Relaxed structures: Au

In pure Au, one Au atom in 32 was replaced by Ti, Co or As. All runs used one cell of 32 atoms, in which the atoms and the lattice relaxed.

Au (Im-3m), relaxed in PBEsol:
{"group": "Im-3m", "cell": {"a": 3.244}, "sites": [["Au", "2a", 0, 0, 0]]}

Ti substituting for Au in Au (Im-3m), 1 in 32, relaxed in PBEsol:
{"group": "Fm-3m", "cell": {"a": 12.964}, "sites": [["Au", "4b", 0, 0, 0.5], ["Au", "8c", 0.25, 0.25, 0.25], ["Au", "24d", 0, 0.25, 0.25], ["Au", "24e", 0, 0, 0.2478], ["Au", "32f", 0.1237, 0.1237, 0.1237], ["Au", "32f", 0.1245, 0.1245, 0.3755], ["Ti", "4a", 0, 0, 0]]}

Co substituting for Au in Au (Im-3m), 1 in 32, spin-polarized, relaxed in PBEsol:
{"group": "Fm-3m", "cell": {"a": 12.937}, "sites": [["Au", "4b", 0, 0, 0.5], ["Au", "8c", 0.25, 0.25, 0.25], ["Au", "24d", 0, 0.25, 0.25], ["Au", "24e", 0, 0, 0.2505], ["Au", "32f", 0.1215, 0.1215, 0.1215], ["Au", "32f", 0.1253, 0.1253, 0.3747], ["Co", "4a", 0, 0, 0]]}

As substituting for Au in Au (Im-3m), 1 in 32, relaxed in PBEsol:
{"group": "Fm-3m", "cell": {"a": 12.985}, "sites": [["As", "4a", 0, 0, 0], ["Au", "4b", 0, 0, 0.5], ["Au", "8c", 0.25, 0.25, 0.25], ["Au", "24d", 0, 0.25, 0.25], ["Au", "24e", 0, 0, 0.2527], ["Au", "32f", 0.124, 0.124, 0.124], ["Au", "32f", 0.1254, 0.1254, 0.3746]]}

As substituting for Au in Au (Im-3m), 1 in 32, relaxed in HSE06:
{"group": "Fm-3m", "cell": {"a": 13.124}, "sites": [["As", "4a", 0, 0, 0], ["Au", "4b", 0, 0, 0.5], ["Au", "8c", 0.25, 0.25, 0.25], ["Au", "24d", 0, 0.25, 0.25], ["Au", "24e", 0, 0, 0.2534], ["Au", "32f", 0.1237, 0.1237, 0.1237], ["Au", "32f", 0.1256, 0.1256, 0.3744]]}
